Relaxed crystal structures

LuBr2Cl (C2/m), relaxed in HSE06+D3:
{"group": "C2/m", "cell": {"a": 6.877, "b": 11.612, "c": 6.597, "beta": 109.56}, "sites": [["Lu", "4g", 0, 0.1646, 0], ["Br", "8j", 0.2476, 0.1703, 0.7506], ["Cl", "4i", 0.2135, 0, 0.2357]]}

LuOBr (P4/nmm), relaxed in HSE06+D3:
{"group": "P4/nmm", "origin": 2, "cell": {"a": 3.738, "c": 8.075}, "sites": [["Lu", "2c", 0.25, 0.25, 0.137], ["O", "2a", 0.75, 0.25, 0], ["Br", "2c", 0.25, 0.25, 0.6631]]}

LuBr3 (R-3), relaxed in HSE06+D3:
{"group": "R-3", "cell": {"a": 6.86, "c": 18.7}, "sites": [["Lu", "6c", 0, 0, 0.3337], ["Br", "18f", 0.3463, 0.0008, 0.0836]]}

LuBrF2 (Pmmn), relaxed in HSE06+D3:
{"group": "Pmmn", "origin": 2, "cell": {"a": 6.794, "b": 3.538, "c": 6.06}, "sites": [["Lu", "2a", 0.25, 0.25, 1.0214], ["Br", "2b", 0.25, 0.75, 0.3732], ["F", "4f", 0.9253, 0.25, 0.1129]]}

LuBrF2 (Cmcm), relaxed in HSE06+D3:
{"group": "Cmcm", "cell": {"a": 4.219, "b": 19.712, "c": 3.949}, "sites": [["Lu", "4c", 0, 0.0846, 0.25], ["F", "4c", 0, 0.5731, 0.25], ["F", "4c", 0, 0.9664, 0.25], ["Br", "4c", 0, 0.8153, 0.25]]}

LuBrF2 (Cmcm), relaxed in HSE06+D3:
{"group": "Cmcm", "cell": {"a": 3.829, "b": 19.172, "c": 3.831}, "sites": [["Lu", "4c", 0, 0.0973, 0.25], ["F", "4c", 0, 0.5544, 0.25], ["F", "4c", 0, 0.9509, 0.25], ["Br", "4c", 0, 0.3172, 0.25]]}

LuOBr (R-3m), relaxed in HSE06+D3:
{"group": "R-3m", "cell": {"a": 3.717, "c": 28.899}, "sites": [["Lu", "6c", 0, 0, 0.3814], ["O", "6c", 0, 0, 0.3044], ["Br", "6c", 0, 0, 0.1135]]}
